Relaxed structures from a DFT study of interstitial H in amorphous InGaZnO4 of low density (5.24 g/cm³)

They can include metastable forms and reference structures, such as a clean host or a free molecule. Learned potentials proposed many of the starting structures, and made any amorphous part.

A periodic cell (Ga24HIn24O96Zn24, charge -1), relaxed in HSE06:
169
Lattice="13.4327 0 0 0 13.4327 0 0 0 13.4327" pbc="T T T"
O 2.98 0.138 0.06
O 3.7 6.152 0.193
Ga 3.512 1.897 0.426
O 1.856 2.779 0.428
Zn 7.282 12.316 0.445
Zn 7.199 3.832 0.585
In 5.589 6.979 0.606
O 12.98 9.961 0.87
O 9.955 8.476 1.001
In 1.582 9.637 1.027
O 13.238 5.009 1.061
In 9.635 6.46 1.139
Ga 8.44 9.432 1.311
In 4.211 12.52 1.403
O 3.297 10.59 1.482
O 7.165 8.112 1.559
Ga 1.114 3.835 1.741
O 8.319 5.079 1.652
In 13.106 6.996 1.789
O 4.329 1.289 1.945
Zn 3.002 6.474 1.958
O 6.368 12.963 1.994
O 6.987 2.76 2.175
O 1.53 7.8 2.254
Zn 11.759 4.107 2.526
O 4.707 7.371 2.541
Ga 6.033 1.315 2.616
O 11.226 6.042 2.578
Ga 12.547 10.192 2.647
O 8.356 10.642 2.648
O 13.274 2.921 2.692
O 2.301 4.819 2.671
O 10.242 3.083 3.014
Ga 6.099 8.508 3.03
O 5.586 10.274 2.992
O 12.389 8.384 3.231
O 0.877 10.515 3.169
Ga 3.773 10.399 3.277
In 8.31 3.898 3.365
O 11.277 11.124 3.509
O 3.492 12.242 3.543
In 6.817 11.847 3.74
O 9.349 8.036 3.882
Ga 11.026 7.338 3.984
Zn 1.18 8.678 4.03
Zn 1.508 12.198 3.979
O 0.143 0.121 4.05
Ga 0.172 1.957 4.237
O 6.416 0.734 4.29
In 9.578 10.128 4.319
O 3.184 9.144 4.444
Zn 2.466 4.435 4.547
Ga 10.399 2.111 4.557
O 7.376 5.22 4.564
Zn 11.967 12.61 4.591
O 1.764 2.618 4.802
O 6.343 8.076 4.772
O 10.399 0.312 4.991
Zn 7.99 6.994 5.002
O 8.67 2.582 5.09
O 12.077 2.529 5.224
In 4.386 7.514 5.201
O 8.317 11.534 5.19
O 4.243 5.448 5.355
O 5.657 11.797 5.543
O 11.507 6.743 5.589
Zn 3.959 12.642 5.562
Ga 7.193 1.644 5.655
Zn 5.993 4.668 5.713
O 1.643 5.646 5.772
O 0.792 8.473 5.858
O 2.121 11.711 5.874
O 10.456 9.55 6.141
O 12.492 11.798 6.343
O 5.988 2.8 6.433
In 13.401 6.581 6.387
Zn 2.035 1.982 6.59
In 2.328 9.719 6.584
Ga 7.159 11.939 6.574
Ga 9.676 0.222 6.666
O 7.812 0.317 6.801
O 3.616 0.679 6.764
O 8.674 7.05 6.76
Zn 10.45 7.735 7
O 3.818 8.4 7.006
Ga 11.139 10.871 7.128
O 0.386 1.169 7.196
In 0.744 12.519 7.228
In 12.312 2.67 7.329
O 3.193 3.323 7.424
O 12.541 4.711 7.376
In 2.996 5.386 7.366
Ga 4.596 2.152 7.456
O 6.369 5.567 7.606
O 10.272 1.723 7.66
O 10.052 12.228 7.721
H 5.443 5.744 7.872
O 7.129 11.077 8.114
O 12.441 7.569 8.174
O 1.063 10.174 8.26
In 7.617 7.344 8.434
O 3.877 11.236 8.381
O 1.41 6.024 8.638
Zn 3.661 13.193 8.686
O 11.514 10.154 8.823
Zn 6.963 4.337 8.936
In 4.118 7.488 8.946
Ga 13.105 9.138 8.868
Zn 5.491 10.272 8.86
O 4.788 1.348 9.084
Ga 9.152 1.851 9.112
In 12.842 5.691 9.143
O 9.545 7.964 9.08
O 6.012 8.376 9.084
O 1.623 12.865 9.057
O 7.546 2.618 9.293
O 12.711 2.457 9.388
Zn 10.538 12.622 9.58
Zn 0.226 0.76 9.71
Zn 7.777 11.941 9.654
O 8.828 0.151 9.91
In 2.388 10.877 9.854
Ga 10.218 9.404 9.972
O 8.054 5.815 10.066
O 12.263 12.845 10.245
O 11.264 4.968 10.308
O 3.384 9.089 10.254
O 5.573 4.253 10.446
Zn 1.967 5.676 10.433
O 9.388 10.997 10.479
O 10.058 2.263 10.729
Ga 11.633 3.132 10.673
O 13.325 9.413 10.681
O 6.259 11.122 10.684
In 5.634 2.224 10.757
In 9.87 6.51 10.797
O 3.691 12.704 10.824
O 3.66 6.546 10.93
O 0.168 6.244 11.087
O 1.219 1.186 11.399
O 2.309 4.07 11.375
O 10.571 8.381 11.437
Zn 7.268 4.755 11.482
In 12.818 11.305 11.46
Ga 5.353 12.507 11.51
O 6.447 0.526 11.555
O 1.4 11.562 11.731
In 8.487 1.226 11.808
Zn 0.426 8.007 11.875
Ga 3.566 8.153 11.879
Ga 2.243 13.191 11.873
Ga 1.159 2.88 12.084
O 12.782 3.385 12.121
In 4.213 4.776 12.123
O 7.647 3.006 12.324
Zn 6.222 10.023 12.32
Ga 9.451 11.357 12.314
O 4.524 2.707 12.597
In 12.342 5.419 12.558
O 5.206 8.496 12.648
O 11.174 10.952 12.639
O 10.259 5.704 12.743
O 2.029 8.554 12.774
O 6.254 5.309 13.041
O 8.854 12.985 12.953
Zn 11.378 9.021 13.181
O 8.053 10.413 13.182
O 5.467 11.781 13.213
O 12.578 7.428 13.305

A periodic cell (Ga24HIn24O96Zn24, charge -1), relaxed in r2SCAN:
169
Lattice="13.4327 0 0 0 13.4327 0 0 0 13.4327" pbc="T T T"
O 3.787 6.349 0.153
Ga 3.525 1.917 0.433
O 1.817 2.701 0.394
Zn 7.284 12.281 0.387
Zn 7.199 3.815 0.521
In 5.772 6.899 0.743
O 12.94 9.906 0.941
O 13.248 5.06 1.027
O 9.995 8.51 0.952
In 9.645 6.479 1.075
In 1.563 9.685 1.071
Ga 8.479 9.467 1.287
In 4.223 12.504 1.391
O 8.247 5.151 1.6
O 3.31 10.578 1.551
Ga 1.122 3.861 1.65
O 7.249 8.123 1.666
In 13.101 7.074 1.756
Zn 3.002 6.537 1.909
O 6.374 12.991 1.925
O 4.305 1.294 1.97
O 7.027 2.764 2.112
O 1.551 7.812 2.325
Zn 11.788 4.17 2.494
O 2.427 4.775 2.506
O 11.215 6.083 2.547
Ga 6.04 1.34 2.562
O 8.345 10.681 2.626
O 13.301 2.98 2.675
O 4.745 7.368 2.665
Ga 12.543 10.185 2.719
O 10.252 3.176 3
O 5.578 10.353 3.004
Ga 6.146 8.617 3.066
O 0.89 10.509 3.217
In 8.281 3.968 3.338
O 12.394 8.379 3.298
Ga 3.767 10.444 3.373
O 11.263 11.149 3.528
O 3.49 12.289 3.575
In 6.823 11.937 3.722
O 9.306 8.065 3.853
O 0.148 0.123 4.03
Ga 10.978 7.352 3.974
Zn 1.222 8.67 4.094
Zn 1.512 12.192 4.052
O 6.485 0.766 4.237
Ga 0.187 1.961 4.184
In 9.55 10.156 4.319
Zn 2.463 4.364 4.387
Ga 10.403 2.174 4.531
O 7.227 5.276 4.474
O 3.261 9.162 4.582
Zn 11.953 12.654 4.576
O 1.776 2.58 4.809
O 6.353 8.167 4.814
Zn 7.953 7.004 4.94
O 10.385 0.365 4.954
In 4.436 7.352 4.994
O 8.683 2.674 5.074
O 12.107 2.517 5.203
O 4.182 5.285 5.218
O 8.322 11.607 5.176
O 1.494 5.671 5.456
Ga 7.224 1.695 5.621
O 11.374 6.783 5.619
O 5.65 11.879 5.554
Zn 3.924 12.656 5.625
Zn 6.025 4.767 5.858
O 0.803 8.501 5.912
O 2.187 11.658 5.9
O 10.399 9.556 6.151
In 13.311 6.601 6.287
O 12.467 11.834 6.304
O 6.027 2.82 6.439
Ga 9.706 0.247 6.65
Zn 2.019 1.992 6.617
Ga 7.168 12.031 6.555
O 8.562 6.931 6.714
In 2.464 9.547 6.701
O 7.842 0.389 6.795
O 3.621 0.693 6.876
In 2.922 5.453 7.017
O 3.612 7.566 6.966
Zn 10.258 7.75 6.998
Ga 11.158 10.865 7.114
In 12.334 2.675 7.301
O 3.208 3.395 7.324
O 12.566 4.727 7.293
In 0.765 12.369 7.262
O 0.433 1.113 7.353
Ga 4.611 2.234 7.442
O 6.056 5.581 7.64
O 10.294 1.755 7.651
O 10.054 12.234 7.696
O 7.133 11.196 8.109
O 12.612 7.503 8.199
O 0.997 10.319 8.185
O 3.769 10.3 8.253
In 7.418 7.12 8.372
O 1.625 5.63 8.589
Zn 6.656 4.252 8.753
Ga 13.201 9.107 8.831
O 11.579 10.128 8.792
Zn 3.426 0.193 8.898
Zn 5.636 10.281 8.863
O 9.496 7.99 8.951
Ga 9.131 1.943 9.076
In 13.013 5.604 9.093
In 3.92 8.036 9.142
H 2.079 8.141 9.119
O 5.965 8.37 9.073
O 1.712 12.788 9.084
O 4.736 1.558 9.153
O 7.515 2.688 9.288
O 12.761 2.575 9.363
Zn 10.567 12.691 9.527
Zn 0.268 0.837 9.562
Zn 7.821 12.016 9.655
O 8.86 0.214 9.866
Ga 10.203 9.409 9.859
In 2.375 10.763 9.924
O 8.089 5.844 10.048
O 12.319 12.914 10.117
O 11.363 5.02 10.293
Zn 2.111 5.749 10.408
O 9.432 11.034 10.414
O 5.548 4.288 10.464
O 0.104 9.49 10.628
O 6.322 11.13 10.645
O 10.061 2.33 10.699
Ga 11.649 3.177 10.657
In 9.908 6.547 10.703
O 3.726 12.681 10.709
In 5.702 2.274 10.872
O 3.743 6.688 10.896
O 3.72 9.476 10.857
O 0.282 6.285 11.01
O 1.354 1.258 11.224
O 10.649 8.418 11.332
In 12.831 11.352 11.346
Zn 7.301 4.766 11.375
O 6.47 0.489 11.536
O 2.347 4.188 11.485
Ga 5.359 12.478 11.486
In 8.53 1.214 11.787
Zn 0.508 8.037 11.824
O 1.389 11.622 11.795
Ga 2.273 13.216 11.808
Ga 1.204 2.907 12.029
O 12.822 3.397 12.098
In 4.273 4.859 12.121
O 7.603 2.985 12.246
Ga 3.669 8.103 12.181
Zn 6.17 9.982 12.23
Ga 9.48 11.334 12.265
In 12.391 5.466 12.473
O 11.226 10.972 12.58
O 4.584 2.784 12.687
O 10.285 5.725 12.685
O 5.374 8.44 12.842
O 2.018 8.47 12.911
O 8.882 12.964 12.921
O 6.291 5.296 12.999
Zn 11.415 9.047 13.118
O 8.076 10.409 13.139
O 12.61 7.46 13.233
O 5.461 11.737 13.178
O 3.086 0.155 13.395

A periodic cell (Ga24HIn24O96Zn24, charge -1), relaxed in HSE06:
169
Lattice="13.4327 0 0 0 13.4327 0 0 0 13.4327" pbc="T T T"
O 3.783 6.332 0.146
Ga 3.522 1.909 0.428
O 1.818 2.697 0.396
Zn 7.298 12.278 0.413
Zn 7.22 3.814 0.539
In 5.739 6.923 0.72
O 9.97 8.474 0.939
O 12.966 9.931 0.926
O 13.252 5.057 1.022
In 9.68 6.445 1.057
In 1.573 9.665 1.077
Ga 8.471 9.442 1.293
In 4.22 12.505 1.389
Ga 1.112 3.849 1.65
O 8.317 5.111 1.605
O 3.295 10.594 1.559
O 7.215 8.125 1.655
In 13.105 7.057 1.757
Zn 3.001 6.517 1.906
O 6.369 12.981 1.942
O 4.315 1.282 1.953
O 7.015 2.764 2.131
O 1.542 7.803 2.315
Zn 11.775 4.153 2.5
O 2.405 4.768 2.51
O 11.228 6.078 2.549
Ga 6.038 1.333 2.571
O 4.728 7.366 2.648
O 8.345 10.67 2.616
O 13.293 2.971 2.671
Ga 12.55 10.187 2.698
O 10.248 3.154 3.012
O 5.568 10.347 3.011
Ga 6.116 8.607 3.055
O 0.888 10.506 3.217
In 8.284 3.95 3.344
O 12.39 8.38 3.266
Ga 3.762 10.452 3.376
O 11.269 11.141 3.515
O 3.485 12.29 3.573
In 6.812 11.922 3.723
O 9.316 8.078 3.857
O 0.14 0.122 4.016
Ga 10.982 7.361 3.961
Zn 1.509 12.195 4.045
Zn 1.224 8.685 4.088
O 6.484 0.765 4.24
Ga 0.177 1.955 4.181
In 9.553 10.166 4.303
Zn 2.451 4.365 4.392
Ga 10.403 2.163 4.543
O 7.251 5.257 4.481
O 3.261 9.167 4.582
Zn 11.951 12.647 4.576
O 1.765 2.573 4.797
O 6.33 8.149 4.795
Zn 7.943 7.004 4.931
O 10.389 0.361 4.973
In 4.424 7.365 5.011
O 8.684 2.66 5.075
O 12.105 2.51 5.213
O 4.173 5.311 5.227
O 8.304 11.585 5.16
O 1.465 5.653 5.476
O 5.651 11.885 5.548
Ga 7.223 1.689 5.621
O 11.38 6.809 5.611
Zn 3.923 12.656 5.63
Zn 6.023 4.766 5.857
O 0.817 8.489 5.907
O 2.179 11.661 5.903
O 10.4 9.586 6.133
In 13.299 6.609 6.292
O 12.479 11.837 6.312
O 6.026 2.812 6.432
Ga 7.17 12.03 6.543
Zn 2.022 1.993 6.604
Ga 9.71 0.261 6.667
O 8.534 6.984 6.711
In 2.448 9.545 6.707
O 7.847 0.38 6.783
O 3.629 0.702 6.88
In 2.894 5.459 7.013
O 3.596 7.561 6.966
Zn 10.231 7.783 6.971
Ga 11.164 10.873 7.112
O 0.432 1.12 7.346
In 12.338 2.683 7.306
O 3.209 3.408 7.294
O 12.564 4.729 7.309
In 0.771 12.382 7.257
Ga 4.606 2.25 7.433
O 6.099 5.571 7.644
O 10.288 1.769 7.659
O 10.073 12.246 7.7
O 7.12 11.222 8.107
O 12.658 7.506 8.205
O 0.998 10.326 8.204
O 3.768 10.299 8.231
In 7.421 7.114 8.382
O 1.631 5.598 8.604
Zn 6.675 4.258 8.782
Ga 13.199 9.118 8.848
O 11.565 10.109 8.777
Zn 3.434 0.223 8.901
Zn 5.645 10.27 8.856
O 9.501 7.981 8.954
O 5.953 8.359 9.046
Ga 9.143 1.947 9.096
In 13.026 5.619 9.093
In 3.913 8.039 9.132
H 2.078 8.139 9.107
O 1.724 12.799 9.066
O 4.724 1.607 9.153
O 7.528 2.687 9.306
O 12.734 2.546 9.361
Zn 10.573 12.677 9.539
Zn 0.253 0.822 9.581
Zn 7.827 12.014 9.656
O 8.875 0.217 9.88
Ga 10.2 9.4 9.862
In 2.395 10.794 9.89
O 8.092 5.856 10.073
O 12.321 12.889 10.148
O 11.374 5.025 10.275
Zn 2.12 5.738 10.418
O 9.433 11.024 10.426
O 5.56 4.293 10.493
O 6.32 11.136 10.648
O 10.065 2.337 10.716
Ga 11.651 3.187 10.655
In 9.921 6.537 10.693
O 0.04 9.48 10.651
O 3.738 12.702 10.709
O 3.702 9.486 10.822
In 5.702 2.282 10.873
O 3.745 6.697 10.89
O 0.287 6.28 11.017
O 1.359 1.257 11.231
O 10.619 8.404 11.334
Zn 7.301 4.774 11.405
In 12.836 11.344 11.38
O 6.473 0.502 11.511
O 2.36 4.183 11.5
Ga 5.37 12.488 11.483
O 1.396 11.627 11.75
In 8.528 1.219 11.788
Zn 0.513 8.037 11.831
Ga 2.279 13.215 11.806
Ga 1.212 2.905 12.031
O 12.836 3.408 12.084
In 4.278 4.856 12.133
Ga 3.664 8.126 12.145
O 7.614 2.979 12.264
Zn 6.188 10.001 12.25
Ga 9.48 11.337 12.274
In 12.413 5.467 12.473
O 11.219 10.963 12.587
O 4.573 2.776 12.679
O 10.32 5.717 12.671
O 5.356 8.457 12.822
O 2.03 8.486 12.903
O 8.878 12.97 12.915
O 6.295 5.303 13.033
Zn 11.399 9.028 13.115
O 12.617 7.458 13.247
O 8.083 10.411 13.154
O 5.469 11.762 13.179
O 3.078 0.147 13.398

A periodic cell (Ga24HIn24O96Zn24, charge -1), relaxed in r2SCAN:
169
Lattice="13.4327 0 0 0 13.4327 0 0 0 13.4327" pbc="T T T"
O 3.173 0.213 0.05
O 3.725 6.146 0.255
Zn 7.289 12.298 0.425
Ga 3.542 1.963 0.565
O 1.823 2.72 0.582
Zn 7.186 3.84 0.555
In 5.624 6.946 0.638
In 1.498 9.975 0.748
O 9.964 8.482 0.944
O 12.862 9.845 0.891
O 13.317 5.141 1.01
In 9.607 6.465 1.142
Ga 8.455 9.445 1.261
O 3.276 10.663 1.417
In 4.286 12.548 1.435
O 7.158 8.149 1.535
O 8.241 5.128 1.671
In 13.112 7.177 1.671
Ga 1.12 3.961 1.772
Zn 2.946 6.617 1.944
O 6.408 13.044 1.97
O 4.306 1.345 2.101
O 7.035 2.767 2.147
O 1.538 7.965 2.131
Zn 11.743 4.22 2.603
O 11.242 6.111 2.551
O 4.703 7.416 2.605
O 8.322 10.679 2.581
Ga 6.044 1.373 2.653
O 13.256 3.071 2.739
O 2.282 4.953 2.736
Ga 12.521 10.239 2.654
O 5.542 10.389 2.898
Ga 6.087 8.638 2.972
O 10.223 3.193 3.092
O 0.85 10.64 3.096
Ga 3.708 10.438 3.202
O 12.382 8.433 3.255
In 8.246 3.949 3.409
O 11.246 11.191 3.497
O 3.485 12.283 3.537
In 6.802 11.913 3.728
O 9.311 8.059 3.813
Zn 1.19 8.753 3.891
O 0.128 0.193 4.042
Ga 11.005 7.392 3.956
Zn 1.498 12.275 3.965
Ga 0.165 2.028 4.231
O 6.427 0.782 4.331
In 9.542 10.169 4.263
O 3.188 9.18 4.388
O 7.178 5.251 4.534
Ga 10.376 2.174 4.609
Zn 2.453 4.484 4.591
Zn 11.961 12.67 4.573
O 6.364 8.223 4.714
O 1.766 2.643 4.831
Zn 7.899 7.012 4.867
O 10.382 0.356 4.99
In 4.43 7.489 5.063
O 8.648 2.649 5.157
O 8.322 11.595 5.165
O 12.081 2.536 5.265
O 4.167 5.437 5.393
O 5.655 11.805 5.535
O 11.403 6.839 5.619
Zn 3.954 12.633 5.551
Ga 7.187 1.679 5.724
O 0.822 8.464 5.712
O 2.137 11.726 5.833
Zn 5.986 4.791 5.939
O 1.526 5.505 5.95
O 10.412 9.572 6.086
In 13.331 6.64 6.282
O 12.508 11.812 6.292
In 2.408 9.678 6.45
Zn 2.042 1.947 6.587
O 6.015 2.809 6.604
O 8.51 6.973 6.643
Ga 7.155 11.938 6.57
Ga 9.677 0.202 6.67
O 7.814 0.319 6.843
O 3.614 0.637 6.806
Zn 10.182 7.785 6.89
O 3.902 8.353 6.916
Ga 11.177 10.857 7.072
O 0.432 1.133 7.348
O 12.367 4.734 7.345
In 0.773 12.44 7.258
In 12.306 2.656 7.364
In 3.042 5.354 7.395
Ga 4.594 2.084 7.548
O 3.213 3.272 7.46
O 10.275 1.701 7.688
O 6.138 5.593 7.735
O 10.084 12.198 7.71
O 1.123 10.221 8.079
O 7.151 11.043 8.094
O 13.036 7.462 8.272
O 3.951 11.216 8.331
In 7.531 7.11 8.407
O 11.595 10.038 8.721
Zn 3.659 13.119 8.696
Zn 6.651 4.155 8.756
Ga 13.25 9.172 8.835
Zn 5.528 10.185 8.825
O 1.415 4.775 8.933
In 4.202 7.361 8.86
O 9.588 7.898 8.897
H 1.494 3.813 9
Ga 9.114 1.856 9.111
In 12.854 5.554 9.136
O 6.026 8.324 9.106
O 4.705 1.267 9.202
O 1.627 12.745 9.153
O 12.764 2.488 9.434
O 7.504 2.611 9.351
Zn 7.732 11.929 9.647
Zn 10.531 12.62 9.566
Zn 0.275 0.756 9.687
Ga 10.213 9.353 9.814
In 2.444 10.756 9.754
O 8.801 0.124 9.892
O 8.088 5.832 10.112
O 3.411 8.997 10.185
O 12.275 12.849 10.2
O 11.322 4.932 10.415
O 9.398 10.949 10.369
O 5.491 4.171 10.458
Zn 2.012 5.588 10.633
O 0.247 9.651 10.594
O 10.052 2.226 10.734
Ga 11.642 3.072 10.74
O 6.232 11.072 10.662
In 9.886 6.493 10.811
In 5.596 2.168 10.89
O 3.679 6.48 10.942
O 0.249 6.3 10.982
O 3.512 12.356 10.983
O 10.692 8.373 11.281
Zn 7.255 4.68 11.361
O 1.207 1.09 11.466
In 12.838 11.398 11.525
Ga 5.262 12.386 11.548
O 6.372 0.41 11.586
O 2.328 3.976 11.588
In 8.447 1.174 11.792
Zn 0.466 8.076 11.764
Ga 3.587 8.124 11.847
Ga 2.175 13.083 12.08
Ga 1.147 2.772 12.225
O 12.788 3.339 12.192
In 4.262 4.758 12.201
Ga 9.425 11.304 12.214
O 7.574 2.948 12.293
Zn 6.244 9.951 12.292
In 12.391 5.43 12.513
O 5.215 8.446 12.642
O 11.144 10.927 12.579
O 1.151 11.635 12.572
O 2.049 8.588 12.717
O 4.631 2.743 12.785
O 10.288 5.714 12.768
O 8.856 12.924 12.909
O 6.303 5.316 12.983
O 12.597 7.466 13.139
Zn 11.355 9.015 13.099
O 8.063 10.349 13.095
O 5.507 11.689 13.252

A periodic cell (Ga24HIn24O96Zn24, charge -1), relaxed in HSE06:
169
Lattice="13.4327 0 0 0 13.4327 0 0 0 13.4327" pbc="T T T"
O 3.17 0.211 0.082
O 3.714 6.122 0.228
Zn 7.294 12.28 0.456
Ga 3.553 1.962 0.572
O 1.84 2.73 0.584
Zn 7.197 3.828 0.566
In 5.593 6.959 0.602
In 1.507 9.959 0.745
O 9.931 8.435 0.935
O 12.877 9.859 0.867
O 13.314 5.126 1
In 9.639 6.42 1.114
Ga 8.441 9.413 1.272
O 3.261 10.673 1.431
In 4.283 12.545 1.449
O 7.127 8.143 1.526
O 8.299 5.085 1.665
In 13.11 7.145 1.668
Ga 1.111 3.949 1.776
Zn 2.944 6.602 1.923
O 6.397 13.023 1.995
O 4.32 1.341 2.102
O 1.519 7.946 2.109
O 7.025 2.761 2.164
O 4.682 7.418 2.532
Zn 11.723 4.188 2.601
O 11.244 6.092 2.554
Ga 12.522 10.233 2.626
O 8.325 10.664 2.575
Ga 6.048 1.36 2.67
O 13.246 3.052 2.724
O 2.252 4.962 2.734
O 5.529 10.37 2.917
Ga 6.043 8.61 2.953
O 10.214 3.153 3.082
O 0.84 10.634 3.096
O 12.369 8.423 3.212
Ga 3.7 10.431 3.208
In 8.255 3.927 3.404
O 11.255 11.183 3.478
O 3.483 12.271 3.546
In 6.797 11.882 3.732
O 9.324 8.074 3.826
Ga 11.007 7.388 3.947
Zn 1.173 8.746 3.859
O 0.13 0.195 4.031
Zn 1.497 12.274 3.953
Ga 0.158 2.028 4.228
In 9.555 10.177 4.25
O 6.44 0.775 4.338
O 3.166 9.164 4.378
O 7.223 5.235 4.534
Ga 10.38 2.159 4.609
Zn 2.441 4.521 4.593
Zn 11.968 12.659 4.567
O 6.323 8.191 4.69
O 1.757 2.672 4.793
Zn 7.891 7.017 4.859
O 10.401 0.351 5.013
In 4.412 7.536 5.138
O 8.315 11.574 5.147
O 8.659 2.636 5.154
O 12.076 2.549 5.259
O 4.176 5.49 5.398
O 5.671 11.81 5.541
O 11.407 6.852 5.614
Zn 3.963 12.623 5.567
Ga 7.202 1.672 5.722
O 0.773 8.463 5.68
O 2.132 11.724 5.845
Zn 5.999 4.801 5.925
O 1.534 5.551 5.961
O 10.425 9.603 6.071
In 13.318 6.643 6.296
O 12.534 11.807 6.297
In 2.309 9.672 6.422
Zn 2.064 1.98 6.541
O 6.026 2.805 6.582
O 8.473 7.062 6.641
Ga 7.177 11.941 6.562
Ga 9.7 0.218 6.694
O 7.838 0.312 6.833
O 3.625 0.666 6.786
Zn 10.163 7.821 6.87
O 3.855 8.446 6.935
Ga 11.197 10.862 7.077
O 0.437 1.166 7.247
In 0.776 12.502 7.232
In 12.318 2.657 7.357
O 3.225 3.308 7.417
O 12.387 4.728 7.362
In 3.049 5.378 7.397
Ga 4.598 2.119 7.523
O 10.281 1.72 7.698
O 6.193 5.576 7.722
O 10.136 12.22 7.723
O 1.135 10.215 8.122
O 7.192 11.059 8.09
O 13.075 7.464 8.286
In 7.525 7.108 8.414
O 4.026 11.306 8.365
O 11.583 10.009 8.709
Zn 3.66 13.192 8.686
Zn 6.684 4.163 8.778
Zn 5.571 10.205 8.808
O 1.419 4.775 8.934
In 4.167 7.403 8.851
O 9.582 7.888 8.903
Ga 13.249 9.177 8.876
H 1.5 3.818 8.992
Ga 9.134 1.86 9.13
In 12.871 5.566 9.138
O 6.007 8.323 9.067
O 1.629 12.78 9.117
O 4.689 1.337 9.19
O 12.754 2.427 9.425
O 7.525 2.609 9.361
Zn 10.547 12.599 9.593
In 2.508 10.807 9.7
Zn 7.746 11.933 9.659
Zn 0.254 0.714 9.774
Ga 10.208 9.339 9.82
O 8.825 0.128 9.906
O 8.09 5.833 10.124
O 3.373 9.015 10.169
O 12.278 12.805 10.277
O 11.334 4.923 10.385
O 9.406 10.938 10.39
O 5.508 4.176 10.477
Zn 2.017 5.571 10.639
O 0.149 9.622 10.646
Ga 11.654 3.066 10.725
O 6.239 11.083 10.673
O 10.062 2.228 10.751
In 9.895 6.471 10.793
In 5.593 2.179 10.888
O 3.669 6.494 10.931
O 0.251 6.279 10.998
O 3.495 12.355 11.015
O 10.654 8.349 11.285
Zn 7.254 4.686 11.389
O 6.362 0.418 11.543
O 1.212 1.076 11.51
Ga 5.259 12.392 11.547
O 2.346 3.954 11.575
In 12.822 11.361 11.607
In 8.44 1.172 11.79
Zn 0.457 8.06 11.786
Ga 3.573 8.135 11.823
Ga 2.169 13.067 12.128
Ga 1.162 2.769 12.233
O 12.807 3.342 12.167
In 4.265 4.754 12.194
Ga 9.409 11.298 12.233
O 7.584 2.937 12.304
Zn 6.239 9.965 12.305
In 12.4 5.415 12.51
O 5.2 8.455 12.613
O 11.113 10.906 12.62
O 1.136 11.636 12.616
O 10.309 5.688 12.742
O 2.049 8.589 12.713
O 4.623 2.739 12.777
O 8.834 12.926 12.903
O 6.301 5.315 13.007
Zn 11.326 8.984 13.104
O 8.054 10.347 13.119
O 12.581 7.446 13.154
O 5.504 11.712 13.254
